Relaxed structures: Fm-3m Al(100) on Pmn21 AgCu2PS4(110)

15 cells of Al(100) on 2 of AgCu2PS4(110), with [035] along [1-11]; the film is strained by +3.0% and −1.2% in the plane and −0.8% along its normal. The learned potential PET-MAD placed the film on the substrate, for up to three pairs of terminations. DFT then relaxed up to 6 Å on each side of the interface, with the rest of the substrate held and the rest of the film rigid, and the same atoms of each slab alone.

The interface (Ag16Al90Cu32P16S64), relaxed in r2SCAN+rVV10:
218
Lattice="6.148 9.8216 0 -6.148 9.8216 0 0 0 43.2" pbc="T T F"
S -3.5 6.418 6.579
S 2.648 6.418 6.579
Ag 0.354 7.017 7.142
S -0.959 9.098 7.103
S 5.189 9.098 7.103
Ag 0.354 16.838 7.142
Cu -3.032 8.344 7.597
Cu 3.116 8.344 7.597
S -3.801 13.17 7.777
S 2.347 13.17 7.777
S -0.962 5.13 8.238
P -3.048 5.215 8.183
P 3.1 5.215 8.183
S -0.962 14.951 8.238
Cu 0.279 3.312 8.536
Cu 0.279 13.134 8.536
S -4.207 9.883 8.623
S 1.941 9.883 8.623
P -0.115 9.668 8.877
P 6.033 9.668 8.877
S -0.939 1.685 9.338
S -0.939 11.506 9.338
Cu -3.228 11.748 9.46
Cu 2.92 11.748 9.46
S 2.335 5.95 9.993
Cu 0.048 6.166 10.007
S 2.335 15.771 9.993
Cu 0.048 15.988 10.007
S -0.546 8.347 10.432
Ag -3.074 8.387 10.449
Ag 3.074 8.387 10.449
S -0.546 18.168 10.432
Ag 0.032 2.696 11.469
S -3.638 12.458 11.543
Ag 0.032 12.517 11.469
S 2.51 12.458 11.543
Cu -3.043 14.611 11.829
Cu 3.105 14.611 11.829
S -0.786 5.067 11.87
S -0.786 14.888 11.87
Cu 0.031 9.174 12.468
Cu 0.031 18.995 12.468
S -3.86 9.268 12.732
S 2.288 9.268 12.732
P -3.098 11.162 13.068
P 3.05 11.162 13.068
S -1.04 11.03 13.228
S 5.108 11.03 13.228
S 2.034 5.891 13.505
S 2.034 15.713 13.505
P -0.024 5.759 13.665
P -0.024 15.581 13.665
S -0.786 7.653 14.001
S -0.786 17.475 14.001
Cu -3.043 7.747 14.264
Cu 3.105 7.747 14.264
Cu 0.031 2.31 14.904
S -3.86 11.855 14.862
S 2.288 11.855 14.862
Cu 0.031 12.132 14.904
S -0.563 4.487 15.21
S -0.563 14.309 15.21
Ag -3.062 14.244 15.288
Ag 3.087 14.244 15.288
S -3.637 8.465 16.342
Ag 0.012 8.529 16.264
S 2.511 8.465 16.342
Ag 0.013 18.351 16.264
Cu -3.043 10.642 16.648
Cu 3.105 10.642 16.648
S -0.786 10.919 16.69
S 5.362 10.919 16.69
Cu 0.031 5.205 17.288
Cu 0.031 15.026 17.288
S 2.288 5.298 17.551
S 2.288 15.12 17.551
P -3.098 7.192 17.887
P 3.05 7.192 17.887
S -1.04 7.061 18.047
S -1.04 16.882 18.047
S -4.114 11.743 18.325
S 2.034 11.743 18.325
P -0.024 1.79 18.485
P -0.024 11.611 18.485
S -0.786 3.684 18.82
S -0.786 13.505 18.82
Cu -3.043 13.599 19.084
Cu 3.105 13.599 19.084
Cu 0.041 18.076 19.648
S -3.86 7.885 19.682
S 2.288 7.885 19.682
Cu 0.037 8.211 19.671
S -0.549 10.361 20.071
S 5.579 10.39 20.071
Ag -3.066 10.316 20.184
Ag 3.058 10.309 20.199
Ag 0.081 4.5 21.089
S 2.525 14.319 21.127
Ag 0.022 14.364 21.077
S 2.572 4.522 21.165
S -0.766 6.905 21.386
S -0.735 16.771 21.363
Cu -3.032 6.701 21.535
Cu 3.148 6.69 21.473
Cu 0.036 1.361 22.172
Cu 0.025 10.985 22.243
S -3.863 11.166 22.452
S 2.294 11.08 22.571
P -3.097 13.023 22.714
P 3.002 13.011 22.653
S -1.019 12.9 22.861
S -1.086 3.18 22.964
S -4.11 8.033 23.035
S 2.072 8.006 22.956
P 0.052 7.679 23.119
P -0.039 17.616 23.108
S 5.26 9.556 23.536
S -0.891 9.398 23.645
Ag -2.848 6.2 24.428
S 2.096 13.847 24.401
S 2.233 4.03 24.459
S -0.614 16.146 24.545
S -0.3 6.173 24.569
Cu -0.177 13.83 24.742
Ag 2.95 6.777 24.963
Cu 3.064 10.639 24.979
Cu -3.294 8.712 25.144
Cu -1.121 2.719 25.183
Al 0.944 2.778 26.505
Al -1.166 8.877 26.532
Al 0.986 10.679 26.518
Al 2.916 12.677 26.476
Al 0.848 6.795 26.601
Al 5.017 10.634 26.628
Al -3.179 10.733 26.588
Al -1.073 12.588 26.639
Al 2.938 8.771 26.688
Al -5.206 8.855 26.732
Al -3.099 14.642 26.729
Al -1.163 4.686 26.758
Al -1.12 16.735 26.784
Al -3.23 6.846 26.87
Al 0.867 14.636 26.879
Al 0.947 4.801 28.574
Al -1.123 6.811 28.623
Al 0.933 8.771 28.592
Al -1.112 10.693 28.631
Al -3.16 12.652 28.612
Al -1.094 2.808 28.709
Al 2.948 6.803 28.733
Al -3.16 8.816 28.732
Al 5.011 8.798 28.714
Al -5.208 10.739 28.685
Al 2.988 10.751 28.671
Al 0.915 12.617 28.652
Al -1.137 14.634 28.712
Al 2.99 14.597 28.689
Al 0.922 16.657 28.727
Al 0.937 2.893 30.71
Al -1.111 4.835 30.7
Al 2.972 4.803 30.715
Al -3.16 6.777 30.729
Al 0.932 6.776 30.69
Al -5.199 8.773 30.742
Al -1.111 8.753 30.703
Al 2.963 8.77 30.716
Al -3.163 10.748 30.725
Al 0.931 10.719 30.704
Al 5.056 10.726 30.749
Al -1.105 12.673 30.714
Al 2.987 12.692 30.719
Al 0.934 14.642 30.713
Al -1.121 16.616 30.713
Al -1.107 2.865 32.722
Al 0.943 4.829 32.722
Al -1.107 6.793 32.722
Al 2.992 6.793 32.722
Al -3.156 8.757 32.722
Al 0.943 8.757 32.722
Al 5.041 8.757 32.722
Al -5.205 10.722 32.722
Al -1.107 10.722 32.722
Al 2.992 10.722 32.722
Al -3.156 12.686 32.722
Al 0.943 12.686 32.722
Al -1.107 14.65 32.722
Al 2.992 14.65 32.722
Al 0.943 16.615 32.722
Al 0.942 2.864 34.719
Al -1.107 4.828 34.719
Al 2.991 4.828 34.719
Al -3.157 6.793 34.719
Al 0.942 6.793 34.719
Al -5.206 8.757 34.719
Al -1.107 8.757 34.719
Al 2.991 8.757 34.719
Al -3.157 10.721 34.719
Al 0.942 10.721 34.719
Al 5.041 10.721 34.719
Al -1.107 12.686 34.719
Al 2.991 12.686 34.719
Al 0.942 14.65 34.719
Al -1.107 16.614 34.719
Al -1.106 2.862 36.738
Al 0.944 4.827 36.738
Al -1.106 6.791 36.738
Al 2.993 6.791 36.738
Al -3.155 8.755 36.738
Al 0.944 8.755 36.738
Al 5.043 8.755 36.738
Al -5.204 10.72 36.738
Al -1.105 10.72 36.738
Al 2.993 10.72 36.738
Al -3.155 12.684 36.738
Al 0.944 12.684 36.738
Al -1.105 14.648 36.738
Al 2.993 14.648 36.738
Al 0.944 16.613 36.738

The strained slab of Fm-3m Al(100) alone (Al90), relaxed in r2SCAN+rVV10:
90
Lattice="6.148 9.8216 0 -6.148 9.8216 0 0 0 24" pbc="T T F"
Al 0.958 2.866 6.902
Al -1.091 4.831 6.902
Al 3.007 4.831 6.902
Al -3.141 6.795 6.902
Al 0.958 6.795 6.902
Al -5.19 8.759 6.902
Al -1.091 8.759 6.902
Al 3.007 8.759 6.902
Al -3.141 10.724 6.902
Al 0.958 10.724 6.902
Al 5.057 10.724 6.902
Al -1.091 12.688 6.902
Al 3.007 12.688 6.902
Al 0.958 14.652 6.902
Al -1.091 16.616 6.902
Al -1.091 2.866 8.921
Al 0.958 4.831 8.921
Al -1.091 6.795 8.921
Al 3.007 6.795 8.921
Al -3.141 8.759 8.921
Al 0.958 8.759 8.921
Al 5.057 8.759 8.921
Al -5.19 10.724 8.921
Al -1.091 10.724 8.921
Al 3.007 10.724 8.921
Al -3.141 12.688 8.921
Al 0.958 12.688 8.921
Al -1.091 14.652 8.921
Al 3.007 14.652 8.921
Al 0.958 16.616 8.921
Al 0.958 2.866 10.983
Al -1.092 4.831 10.983
Al 3.007 4.831 10.983
Al -3.141 6.795 10.983
Al 0.958 6.795 10.983
Al -5.19 8.759 10.983
Al -1.092 8.759 10.983
Al 3.007 8.759 10.983
Al -3.141 10.723 10.983
Al 0.958 10.723 10.983
Al 5.056 10.723 10.983
Al -1.092 12.688 10.983
Al 3.007 12.688 10.983
Al 0.958 14.652 10.983
Al -1.092 16.616 10.983
Al -1.092 2.866 13.004
Al 0.958 4.831 13.004
Al -1.092 6.795 13.004
Al 3.007 6.795 13.004
Al -3.141 8.759 13.004
Al 0.958 8.759 13.004
Al 5.056 8.759 13.004
Al -5.19 10.723 13.004
Al -1.092 10.723 13.004
Al 3.007 10.723 13.004
Al -3.141 12.688 13.004
Al 0.958 12.688 13.004
Al -1.092 14.652 13.004
Al 3.007 14.652 13.004
Al 0.958 16.616 13.004
Al 0.957 2.866 15.002
Al -1.092 4.83 15.002
Al 3.006 4.83 15.002
Al -3.142 6.794 15.002
Al 0.957 6.795 15.002
Al -5.191 8.759 15.002
Al -1.092 8.759 15.002
Al 3.006 8.759 15.002
Al -3.142 10.723 15.002
Al 0.957 10.723 15.002
Al 5.056 10.723 15.002
Al -1.092 12.687 15.002
Al 3.006 12.687 15.002
Al 0.957 14.652 15.002
Al -1.092 16.616 15.002
Al -1.091 2.864 17.021
Al 0.959 4.829 17.021
Al -1.091 6.793 17.021
Al 3.008 6.793 17.021
Al -3.14 8.757 17.021
Al 0.959 8.757 17.021
Al 5.057 8.757 17.021
Al -5.189 10.722 17.021
Al -1.091 10.722 17.021
Al 3.008 10.722 17.021
Al -3.14 12.686 17.021
Al 0.959 12.686 17.021
Al -1.091 14.65 17.021
Al 3.008 14.65 17.021
Al 0.959 16.614 17.021
